Relaxed point defects in MgSi3LiAlAs6 (P21)

Each is one defect in a periodic cell, named by the atoms that it adds and removes. Nearby atoms may have rearranged, and its site needn't be the most stable one. Unless it was free, the lattice is the bulk crystal's, which may come from another functional.

Si in place of one Al atom (Al15As96Li16Mg16Si49, charge +1), relaxed in r2SCAN:
192
Lattice="11.4742 -10.8268 -0.0005 11.4742 10.8268 -0.0005 0.0082 0 17.1908" pbc="T T T"
As 8.824 -6.778 0.012
As 14.57 -6.78 0.022
As 14.561 4.047 0.017
As 8.822 4.053 0.02
As 11.456 -9.5 0.246
As 17.19 1.328 0.249
As 5.722 1.334 0.263
As 11.454 1.317 0.26
Mg 7.188 -5.41 1.432
Mg 12.915 -5.424 1.429
Mg 7.175 5.41 1.437
Mg 12.921 5.417 1.431
Si 10.02 -8.15 1.515
Mg 4.318 -2.72 1.455
Mg 10.072 -2.71 1.486
Mg 15.798 -2.726 1.453
Si 1.4 -0.051 1.507
Si 7.141 -0.055 1.514
Si 12.889 -0.049 1.518
Si 18.614 -0.042 1.509
Si 4.282 2.676 1.539
Si 10.019 2.679 1.524
Si 15.763 2.684 1.524
Mg 10.037 8.097 1.481
As 2.848 1.291 2.823
As 8.595 1.292 2.815
As 14.327 1.308 2.821
As 20.063 1.302 2.815
As 11.364 -6.816 2.976
As 5.91 -1.376 2.989
As 11.689 -1.363 3.034
As 17.373 -1.362 2.986
As 5.634 4.023 3.003
As 11.36 4.029 2.973
As 17.101 4.031 2.972
As 11.646 9.453 2.987
As 8.598 -4.102 3.131
As 14.337 -4.112 3.126
As 14.326 6.73 3.123
As 8.547 6.717 3.165
Li 4.301 -0.067 4.307
Li 10.044 -0.059 4.314
Li 21.511 -0.059 4.3
Li 15.789 -0.04 4.305
Al 12.905 -8.217 4.376
Si 10.02 -5.463 4.396
Si 15.727 -5.472 4.418
Si 12.912 -2.784 4.435
Si 7.162 -2.744 4.417
Si 18.626 -2.699 4.433
Al 7.191 2.611 4.382
Al 12.921 2.648 4.374
Al 18.658 2.646 4.363
Si 10.019 5.374 4.409
Si 15.759 5.384 4.396
Si 12.9 8.088 4.417
As 5.722 -4.124 5.728
As 11.454 -4.138 5.74
As 11.454 6.709 5.728
As 14.44 -6.858 5.804
As 8.71 -6.83 5.795
As 17.162 -4.107 5.78
As 2.801 -1.373 5.785
As 8.539 -1.37 5.779
As 14.336 -1.395 5.814
As 20.014 -1.36 5.794
As 5.726 1.238 5.85
As 11.485 1.242 5.847
As 17.187 1.28 5.843
As 8.723 3.981 5.793
As 14.448 4.013 5.79
As 11.45 -9.589 5.858
Si 10.043 -8.207 7.192
Li 7.18 -5.475 7.168
Li 12.908 -5.502 7.159
Al 4.299 -2.742 7.214
Al 10.027 -2.739 7.209
Si 15.779 -2.744 7.215
Si 1.445 -0.06 7.187
Si 7.185 -0.06 7.188
Si 12.941 -0.043 7.214
Si 18.637 -0.036 7.156
Si 4.318 2.603 7.2
Si 10.065 2.619 7.204
Si 15.788 2.657 7.198
Li 7.186 5.328 7.176
Li 12.911 5.354 7.168
Al 10.044 8.089 7.221
As 8.63 1.25 8.517
As 2.88 1.251 8.526
As 14.362 1.29 8.53
As 20.068 1.257 8.528
As 11.371 -6.805 8.581
As 14.377 -4.136 8.615
As 5.846 -1.38 8.614
As 11.584 -1.372 8.605
As 17.257 -1.387 8.585
As 5.657 4.014 8.566
As 11.384 4.038 8.573
As 17.118 4.052 8.579
As 11.582 9.45 8.62
As 8.603 -4.147 8.672
As 8.602 6.669 8.662
As 14.336 6.678 8.671
Al 12.915 -8.172 9.975
Si 10.04 -5.466 9.999
Si 15.811 -5.479 9.987
Si 7.166 -2.783 9.997
Si 12.918 -2.75 9.982
Si 18.628 -2.817 9.983
Li 4.309 -0.079 10.022
Li 10.048 -0.072 10.026
Li 21.513 -0.069 10.014
Li 15.764 -0.05 10.028
Al 7.2 2.654 9.978
Al 12.918 2.688 9.992
Al 18.655 2.691 9.982
Si 10.039 5.352 10.006
Si 15.774 5.37 10.007
Si 12.906 8.041 9.997
As 5.758 -4.156 11.341
As 11.526 -4.165 11.311
As 17.227 -4.166 11.339
As 11.488 6.666 11.333
As 8.686 -6.776 11.41
As 14.413 -6.771 11.378
As 2.77 -1.419 11.401
As 8.508 -1.416 11.398
As 14.254 -1.409 11.403
As 19.954 -1.412 11.367
As 8.682 4.037 11.407
As 14.42 4.053 11.411
As 11.492 -9.545 11.465
As 5.765 1.283 11.457
As 11.5 1.289 11.465
As 17.241 1.291 11.459
Si 10.059 -8.153 12.772
Al 4.299 -2.784 12.822
Al 10.049 -2.785 12.804
Al 15.768 -2.789 12.826
Si 1.463 -0.043 12.791
Si 7.202 -0.04 12.797
Si 12.938 -0.032 12.797
Si 18.669 -0.04 12.789
Si 4.322 2.676 12.756
Si 10.058 2.672 12.779
Si 15.79 2.674 12.768
Al 10.026 8.044 12.8
Li 7.18 -5.469 12.881
Li 12.924 -5.472 12.875
Li 7.185 5.351 12.881
Li 12.911 5.359 12.881
As 2.891 1.323 14.052
As 8.629 1.314 14.068
As 14.37 1.314 14.066
As 20.104 1.307 14.058
As 11.313 -6.779 14.199
As 5.859 -1.391 14.22
As 11.599 -1.398 14.21
As 17.33 -1.399 14.212
As 5.568 4.044 14.194
As 11.311 4.041 14.207
As 17.047 4.04 14.197
As 11.588 9.429 14.208
As 8.636 -4.115 14.37
As 14.362 -4.12 14.381
As 8.627 6.714 14.373
As 14.361 6.707 14.378
Mg 12.905 -8.133 15.725
Si 10.081 -5.461 15.679
Si 15.819 -5.466 15.68
Si 7.203 -2.736 15.67
Si 12.933 -2.737 15.674
Si 18.674 -2.736 15.67
Mg 7.162 2.694 15.728
Mg 12.9 2.687 15.732
Mg 18.639 2.69 15.721
Si 10.081 5.366 15.68
Si 15.818 5.361 15.677
Si 12.929 8.09 15.67
Mg 4.301 0.015 15.752
Mg 10.036 -0.004 15.752
Mg 15.774 -0.002 15.753
Mg 21.512 -0.004 15.751
As 5.767 -4.091 16.937
As 11.497 -4.082 16.947
As 17.241 -4.091 16.939
As 11.49 6.745 16.947
As 2.657 -1.357 17.166
As 8.403 -1.368 17.181
As 14.135 -1.366 17.177
As 19.869 -1.365 17.179

Mg in place of one Al atom (Al15As96Li16Mg17Si48, charge -1), relaxed in r2SCAN:
192
Lattice="11.4742 -10.8268 -0.0005 11.4742 10.8268 -0.0005 0.0082 0 17.1908" pbc="T T T"
As 14.574 -6.777 0.012
As 8.825 4.061 0.023
As 14.559 4.061 0.02
As 11.447 -9.482 0.244
As 5.781 1.339 0.193
As 17.181 1.332 0.245
As 11.455 1.325 0.254
Mg 7.178 -5.407 1.428
Mg 12.911 -5.437 1.446
Mg 12.921 5.432 1.438
Si 9.991 -8.108 1.487
Mg 10.061 -2.752 1.473
Mg 4.306 -2.683 1.463
Mg 15.789 -2.736 1.479
Si 12.875 -0.056 1.514
Si 1.434 -0.027 1.484
Si 7.145 -0.047 1.499
Si 18.61 -0.037 1.511
Si 4.314 2.643 1.482
Si 10.021 2.681 1.524
Si 15.756 2.686 1.525
Mg 7.177 5.413 1.452
Mg 10.071 8.13 1.464
As 2.911 1.273 2.733
As 8.595 1.295 2.813
As 14.324 1.301 2.815
As 20.061 1.316 2.796
As 11.289 -6.779 2.922
As 11.652 -1.383 2.99
As 17.389 -1.368 2.985
As 5.901 -1.339 2.993
As 5.626 4.004 2.969
As 11.367 4.027 2.975
As 17.101 4.024 2.979
As 11.664 9.49 2.973
As 8.557 -4.088 3.137
As 14.336 -4.128 3.136
As 8.599 6.746 3.12
As 14.326 6.749 3.129
Li 10.043 -0.063 4.308
Li 15.774 -0.062 4.306
Li 4.291 -0.03 4.312
Li 21.519 -0.033 4.3
Mg 12.911 -8.211 4.387
Si 9.996 -5.46 4.368
Si 15.778 -5.466 4.428
Si 12.902 -2.766 4.416
Si 7.146 -2.722 4.415
Si 18.648 -2.724 4.426
Al 7.178 2.628 4.371
Al 12.92 2.636 4.377
Al 18.665 2.632 4.381
Si 10.021 5.388 4.397
Si 15.754 5.389 4.395
Si 12.897 8.12 4.417
As 5.704 -4.103 5.733
As 11.448 -4.147 5.713
As 17.221 -4.112 5.714
As 11.457 6.724 5.721
As 8.712 -6.836 5.8
As 8.535 -1.364 5.787
As 14.274 -1.383 5.779
As 2.782 -1.337 5.798
As 20.023 -1.343 5.779
As 8.713 4.002 5.786
As 14.449 4.007 5.791
As 11.385 -9.614 5.939
As 14.523 -6.799 5.851
As 5.727 1.267 5.867
As 11.462 1.255 5.852
As 17.192 1.253 5.85
Si 10.023 -8.229 7.231
Li 7.171 -5.476 7.156
Li 12.913 -5.496 7.161
Al 10.036 -2.753 7.197
Al 15.774 -2.761 7.204
Al 4.277 -2.717 7.215
Si 12.921 -0.06 7.181
Si 1.41 -0.036 7.218
Si 7.186 -0.037 7.188
Si 18.651 -0.046 7.193
Si 10.051 2.637 7.193
Si 15.788 2.634 7.193
Si 4.346 2.668 7.223
Li 7.181 5.35 7.172
Li 12.91 5.361 7.163
Al 10.043 8.113 7.216
As 2.887 1.281 8.524
As 8.629 1.272 8.528
As 14.353 1.266 8.514
As 11.363 -6.793 8.577
As 5.843 -1.367 8.612
As 11.58 -1.386 8.608
As 17.308 -1.384 8.605
As 20.042 1.275 8.563
As 5.68 4.041 8.62
As 11.377 4.047 8.572
As 17.112 4.045 8.573
As 8.599 -4.152 8.667
As 14.332 -4.159 8.671
As 8.608 6.687 8.668
As 14.332 6.682 8.679
As 11.589 9.437 8.65
Al 12.923 -8.145 9.969
Si 10.034 -5.47 10.005
Si 15.783 -5.462 10.011
Si 7.167 -2.78 9.984
Si 12.91 -2.784 9.996
Si 18.638 -2.781 9.988
Li 4.302 -0.062 10.018
Li 10.052 -0.069 10.016
Li 15.779 -0.067 10.014
Li 21.509 -0.063 10.021
Al 7.2 2.673 10.001
Al 12.919 2.677 9.965
Al 18.629 2.681 9.997
Si 10.04 5.368 10.008
Si 15.772 5.364 10
Si 12.903 8.037 10.017
As 5.757 -4.154 11.331
As 11.49 -4.154 11.336
As 17.23 -4.145 11.342
As 8.673 -6.779 11.413
As 14.42 -6.777 11.409
As 2.774 -1.414 11.406
As 8.505 -1.409 11.39
As 14.242 -1.406 11.399
As 19.974 -1.413 11.395
As 8.694 4.047 11.417
As 14.412 4.041 11.398
As 11.494 6.658 11.356
As 11.5 -9.535 11.461
As 5.762 1.286 11.467
As 11.505 1.293 11.46
As 17.219 1.288 11.477
Si 10.056 -8.151 12.769
Al 4.303 -2.783 12.814
Al 10.034 -2.776 12.807
Al 15.771 -2.776 12.815
Si 1.463 -0.035 12.793
Si 7.201 -0.039 12.792
Si 12.937 -0.034 12.795
Si 18.671 -0.039 12.794
Si 4.319 2.676 12.772
Si 10.071 2.676 12.774
Si 15.78 2.676 12.776
Al 10.027 8.044 12.811
Li 7.175 -5.462 12.879
Li 12.917 -5.463 12.877
Li 12.915 5.34 12.88
Li 7.181 5.364 12.876
As 2.891 1.319 14.068
As 8.644 1.309 14.055
As 14.356 1.32 14.073
As 20.105 1.31 14.059
As 11.307 -6.777 14.195
As 5.861 -1.396 14.214
As 11.592 -1.389 14.212
As 17.33 -1.394 14.219
As 11.314 4.04 14.216
As 5.574 4.052 14.193
As 17.035 4.053 14.193
As 11.583 9.433 14.203
As 8.628 -4.104 14.367
As 14.369 -4.111 14.374
As 8.626 6.713 14.381
As 14.361 6.702 14.359
Si 12.934 8.091 15.645
Mg 12.899 -8.122 15.732
Si 10.071 -5.459 15.669
Si 15.818 -5.463 15.679
Si 7.2 -2.734 15.672
Si 12.929 -2.738 15.666
Si 18.671 -2.733 15.678
Mg 7.195 2.713 15.696
Mg 12.901 2.695 15.741
Mg 18.615 2.683 15.699
Si 10.081 5.368 15.685
Si 15.814 5.374 15.678
Mg 4.307 0.003 15.752
Mg 10.035 -0.004 15.759
Mg 15.767 -0.003 15.755
Mg 21.517 0.008 15.756
As 5.75 -4.07 16.944
As 11.508 -4.099 16.934
As 17.239 -4.088 16.944
As 11.503 6.749 16.932
As 2.645 -1.369 17.139
As 8.785 -6.776 17.152
As 8.41 -1.382 17.183
As 14.133 -1.373 17.176
As 19.869 -1.353 17.173

Li in place of one Mg atom (Al16As96Li17Mg15Si48, charge -1), relaxed in r2SCAN:
192
Lattice="11.4742 -10.8268 -0.0005 11.4742 10.8268 -0.0005 0.0082 0 17.1908" pbc="T T T"
As 8.834 -6.78 0.012
As 8.405 -1.383 -0.002
As 8.821 4.053 0.018
As 14.562 4.05 0.015
As 14.529 -6.692 0.084
As 17.193 1.325 0.244
As 11.452 -9.491 0.251
As 5.722 1.327 0.252
As 11.457 1.322 0.252
Mg 7.2 -5.415 1.433
Li 12.902 -5.423 1.438
Mg 10.114 -2.774 1.443
Mg 7.169 5.413 1.44
Mg 12.921 5.413 1.436
Si 10.037 -8.126 1.543
Mg 15.736 -2.785 1.483
Mg 4.324 -2.714 1.464
Si 7.145 -0.054 1.508
Si 12.875 -0.067 1.513
Si 18.607 -0.055 1.514
Si 1.406 -0.03 1.512
Si 4.271 2.705 1.495
Si 10.019 2.674 1.52
Si 15.76 2.675 1.52
Mg 10.052 8.113 1.463
As 2.861 1.313 2.811
As 8.587 1.3 2.818
As 14.325 1.296 2.811
As 20.062 1.298 2.809
As 11.403 -6.751 2.926
As 5.916 -1.368 2.994
As 11.649 -1.376 2.999
As 17.367 -1.393 2.97
As 5.619 4.017 2.979
As 11.364 4.016 2.974
As 17.106 4.017 2.972
As 11.651 9.461 2.983
As 14.252 -4.187 3.091
As 8.603 -4.101 3.126
As 8.591 6.729 3.126
As 14.331 6.729 3.125
Al 12.903 -8.161 4.341
Li 10.041 -0.059 4.305
Li 15.78 -0.063 4.303
Li 21.516 -0.051 4.305
Li 4.302 -0.049 4.302
Si 10.042 -5.471 4.382
Si 15.737 -5.434 4.38
Si 12.924 -2.769 4.401
Si 7.173 -2.746 4.413
Si 18.626 -2.74 4.415
Al 7.173 2.638 4.371
Al 12.922 2.626 4.374
Al 18.669 2.628 4.375
Si 10.019 5.374 4.396
Si 15.763 5.374 4.395
Si 12.9 8.092 4.415
As 5.722 -4.123 5.726
As 11.456 -4.123 5.721
As 17.191 -4.127 5.722
As 11.458 6.704 5.724
As 11.467 -9.562 5.843
As 8.718 -6.826 5.791
As 14.454 -6.829 5.784
As 2.804 -1.365 5.781
As 8.541 -1.369 5.784
As 14.278 -1.375 5.778
As 20.012 -1.368 5.776
As 17.199 1.254 5.849
As 8.715 3.997 5.792
As 14.454 3.999 5.79
As 5.725 1.254 5.854
As 11.462 1.251 5.853
Si 10.054 -8.196 7.189
Li 7.179 -5.482 7.166
Li 12.914 -5.482 7.16
Al 4.3 -2.737 7.209
Al 10.041 -2.748 7.203
Al 15.775 -2.74 7.205
Si 7.183 -0.051 7.183
Si 12.924 -0.059 7.181
Si 18.659 -0.05 7.183
Si 1.445 -0.041 7.179
Si 4.311 2.636 7.19
Si 10.054 2.63 7.196
Si 15.791 2.628 7.194
Li 7.174 5.346 7.166
Li 12.915 5.348 7.167
Al 10.035 8.09 7.208
As 2.883 1.267 8.519
As 8.617 1.267 8.521
As 14.354 1.265 8.519
As 20.094 1.267 8.517
As 11.378 -6.789 8.576
As 5.844 -1.375 8.613
As 11.579 -1.378 8.61
As 17.318 -1.375 8.61
As 5.64 4.037 8.577
As 11.378 4.04 8.577
As 17.114 4.039 8.575
As 11.581 9.456 8.608
As 8.601 -4.148 8.67
As 14.338 -4.149 8.669
As 8.601 6.679 8.669
As 14.339 6.682 8.671
Al 12.92 -8.154 9.978
Si 10.039 -5.464 10.005
Si 15.775 -5.464 10.004
Si 7.169 -2.781 9.993
Si 12.904 -2.783 9.993
Si 18.639 -2.782 9.991
Li 4.305 -0.067 10.019
Li 10.044 -0.069 10.017
Li 15.78 -0.068 10.018
Li 21.518 -0.067 10.017
Al 7.179 2.672 9.979
Al 12.92 2.672 9.976
Al 18.66 2.673 9.975
Si 10.038 5.364 10.005
Si 15.776 5.364 10.006
Si 12.905 8.052 9.994
As 5.757 -4.153 11.339
As 11.494 -4.157 11.339
As 17.231 -4.155 11.337
As 11.494 6.674 11.337
As 8.681 -6.784 11.405
As 14.419 -6.784 11.406
As 2.767 -1.407 11.406
As 8.505 -1.412 11.398
As 14.247 -1.417 11.398
As 19.98 -1.414 11.396
As 8.682 4.042 11.407
As 14.42 4.043 11.405
As 11.496 -9.539 11.466
As 5.758 1.287 11.468
As 11.5 1.286 11.464
As 17.237 1.288 11.462
Si 10.06 -8.148 12.777
Al 4.299 -2.778 12.818
Al 10.034 -2.781 12.819
Al 15.768 -2.791 12.824
Si 1.463 -0.026 12.804
Si 7.2 -0.036 12.796
Si 12.936 -0.046 12.795
Si 18.675 -0.039 12.794
Si 4.318 2.673 12.782
Si 10.058 2.67 12.774
Si 15.795 2.671 12.773
Al 10.034 8.047 12.816
Li 7.182 -5.468 12.879
Li 12.92 -5.468 12.885
Li 7.177 5.356 12.88
Li 12.918 5.36 12.877
As 2.878 1.335 14.083
As 8.631 1.313 14.07
As 14.368 1.31 14.064
As 20.103 1.314 14.062
As 11.307 -6.781 14.204
As 5.857 -1.391 14.219
As 11.596 -1.401 14.215
As 17.333 -1.396 14.213
As 5.569 4.047 14.202
As 11.311 4.045 14.201
As 17.049 4.043 14.201
As 11.592 9.435 14.216
As 8.628 -4.115 14.377
As 14.37 -4.115 14.383
As 8.628 6.713 14.375
As 14.366 6.713 14.378
Si 15.802 -5.483 15.699
Si 10.098 -5.442 15.693
Si 12.915 -2.762 15.685
Si 7.205 -2.732 15.673
Si 18.667 -2.74 15.675
Mg 7.155 2.692 15.727
Mg 12.901 2.687 15.728
Mg 18.648 2.698 15.732
Si 10.079 5.364 15.68
Si 15.821 5.366 15.68
Si 12.935 8.097 15.674
Mg 12.92 -8.071 15.778
Mg 4.298 0.012 15.755
Mg 10.039 -0.013 15.756
Mg 15.768 -0.013 15.759
Mg 21.515 0.012 15.758
As 5.766 -4.086 16.943
As 17.232 -4.088 16.939
As 11.5 6.74 16.942
As 11.567 -4.161 16.968
As 2.66 -1.36 17.177
As 14.13 -1.373 17.171
As 19.868 -1.358 17.168

Al in place of one Si atom (Al17As96Li16Mg16Si47, charge -1), relaxed in r2SCAN:
192
Lattice="11.4742 -10.8268 -0.0005 11.4742 10.8268 -0.0005 0.0082 0 17.1908" pbc="T T T"
As 8.819 -6.773 0.018
As 2.629 -1.345 0
As 8.81 4.056 0.022
As 14.558 4.056 0.019
As 5.766 1.286 0.212
As 11.447 -9.513 0.261
As 11.454 1.328 0.253
As 17.188 1.32 0.253
Mg 7.182 -5.405 1.435
Mg 12.938 -5.431 1.403
Mg 12.918 5.424 1.442
Si 10.021 -8.149 1.523
Mg 15.789 -2.753 1.463
Mg 4.316 -2.687 1.466
Mg 10.076 -2.747 1.476
Si 7.163 -0.055 1.465
Si 12.872 -0.058 1.511
Si 18.61 -0.06 1.516
Al 4.284 2.67 1.517
Si 10.011 2.68 1.525
Si 15.754 2.678 1.522
Mg 7.157 5.404 1.47
Mg 10.035 8.085 1.456
Si 1.378 -0.053 1.565
As 2.803 1.273 2.848
As 8.589 1.297 2.812
As 14.322 1.297 2.814
As 20.059 1.296 2.815
As 11.37 -6.81 2.976
As 5.931 -1.354 2.975
As 11.652 -1.376 3.001
As 17.376 -1.383 2.988
As 5.647 4.033 3.033
As 11.363 4.022 2.975
As 17.1 4.02 2.975
As 11.606 9.411 2.987
As 8.591 -4.107 3.135
As 14.335 -4.124 3.135
As 8.589 6.734 3.138
As 14.328 6.742 3.125
Li 4.287 -0.062 4.299
Li 10.038 -0.053 4.307
Li 15.775 -0.06 4.308
Li 21.514 -0.057 4.311
Al 12.921 -8.226 4.378
Si 10.023 -5.464 4.397
Si 15.788 -5.457 4.421
Si 12.914 -2.753 4.419
Si 7.161 -2.732 4.41
Si 18.631 -2.743 4.43
Al 12.916 2.634 4.375
Al 18.658 2.629 4.377
Al 7.182 2.652 4.375
Si 10.017 5.375 4.402
Si 15.757 5.385 4.394
Si 12.885 8.085 4.425
As 5.722 -4.119 5.726
As 11.457 -4.127 5.725
As 11.455 6.693 5.738
As 8.713 -6.834 5.798
As 14.449 -6.832 5.797
As 17.185 -4.1 5.758
As 2.797 -1.377 5.789
As 8.538 -1.367 5.785
As 14.277 -1.368 5.79
As 20.013 -1.365 5.786
As 5.724 1.25 5.847
As 8.724 3.993 5.802
As 14.454 4.001 5.786
As 11.45 -9.574 5.869
As 11.46 1.257 5.856
As 17.198 1.25 5.854
Si 10.048 -8.202 7.207
Li 7.173 -5.483 7.167
Li 12.913 -5.485 7.169
Al 4.293 -2.743 7.214
Al 10.031 -2.743 7.206
Al 15.772 -2.725 7.231
Si 1.444 -0.053 7.191
Si 12.916 -0.051 7.185
Si 18.655 -0.054 7.192
Si 7.18 -0.045 7.184
Si 4.312 2.626 7.192
Si 10.057 2.634 7.204
Si 15.787 2.63 7.191
Li 7.175 5.343 7.168
Li 12.917 5.339 7.171
Al 10.035 8.087 7.214
As 2.881 1.262 8.525
As 8.62 1.266 8.524
As 14.352 1.27 8.517
As 20.083 1.266 8.529
As 11.375 -6.79 8.581
As 5.843 -1.379 8.61
As 11.575 -1.379 8.61
As 17.316 -1.363 8.631
As 5.637 4.035 8.578
As 11.382 4.04 8.585
As 17.108 4.036 8.576
As 11.577 9.448 8.618
As 8.598 -4.152 8.671
As 14.333 -4.148 8.673
As 8.599 6.676 8.671
As 14.335 6.673 8.674
Al 12.918 -8.159 9.979
Si 10.035 -5.466 10.008
Si 15.772 -5.468 10.006
Si 7.164 -2.784 9.993
Si 12.899 -2.782 9.994
Si 18.64 -2.783 9.995
Li 4.303 -0.077 10.02
Li 10.043 -0.069 10.02
Li 15.777 -0.051 10.02
Li 21.512 -0.071 10.021
Al 7.178 2.67 9.979
Al 12.921 2.675 9.981
Al 18.649 2.672 9.979
Si 10.036 5.362 10.008
Si 15.773 5.361 10.007
Si 12.901 8.042 9.997
As 5.754 -4.16 11.338
As 11.492 -4.158 11.341
As 17.228 -4.153 11.338
As 11.491 6.668 11.342
As 8.673 -6.786 11.404
As 14.416 -6.789 11.407
As 2.766 -1.42 11.404
As 8.504 -1.414 11.396
As 14.239 -1.4 11.382
As 19.978 -1.417 11.403
As 8.678 4.043 11.406
As 14.42 4.041 11.412
As 11.494 -9.544 11.467
As 5.755 1.284 11.464
As 11.5 1.29 11.462
As 17.231 1.291 11.472
Si 10.05 -8.154 12.771
Al 4.299 -2.787 12.82
Al 10.029 -2.783 12.814
Al 15.768 -2.763 12.799
Si 1.466 -0.037 12.8
Si 7.197 -0.038 12.794
Si 12.934 -0.039 12.791
Si 18.674 -0.037 12.796
Si 4.319 2.67 12.781
Si 10.054 2.67 12.77
Si 15.791 2.672 12.784
Al 10.034 8.043 12.823
Li 7.173 -5.476 12.877
Li 12.915 -5.473 12.88
Li 7.179 5.36 12.878
Li 12.916 5.358 12.885
As 2.893 1.305 14.076
As 8.628 1.318 14.063
As 14.361 1.31 14.071
As 20.101 1.313 14.067
As 11.304 -6.79 14.197
As 5.861 -1.407 14.209
As 11.586 -1.389 14.211
As 17.329 -1.393 14.21
As 11.303 4.043 14.202
As 17.043 4.046 14.211
As 5.565 4.057 14.192
As 11.592 9.432 14.217
As 14.364 -4.083 14.344
As 8.624 -4.126 14.369
As 8.626 6.713 14.38
As 14.358 6.718 14.385
Mg 12.898 -8.124 15.737
Si 10.08 -5.465 15.677
Si 15.775 -5.457 15.656
Si 7.209 -2.739 15.671
Si 12.929 -2.735 15.66
Si 18.653 -2.747 15.673
Mg 7.145 2.681 15.729
Mg 12.896 2.695 15.731
Mg 18.637 2.691 15.733
Si 10.071 5.359 15.685
Si 15.816 5.375 15.686
Si 12.932 8.103 15.687
Mg 4.319 -0.008 15.769
Mg 10.028 -0.002 15.758
Mg 15.769 -0.011 15.757
Mg 21.508 -0.001 15.76
As 5.759 -4.075 16.948
As 11.497 -4.083 16.932
As 17.225 -4.109 16.929
As 11.495 6.734 16.938
As 14.55 -6.751 17.143
As 8.437 -1.413 17.184
As 14.132 -1.376 17.177
As 19.858 -1.37 17.167
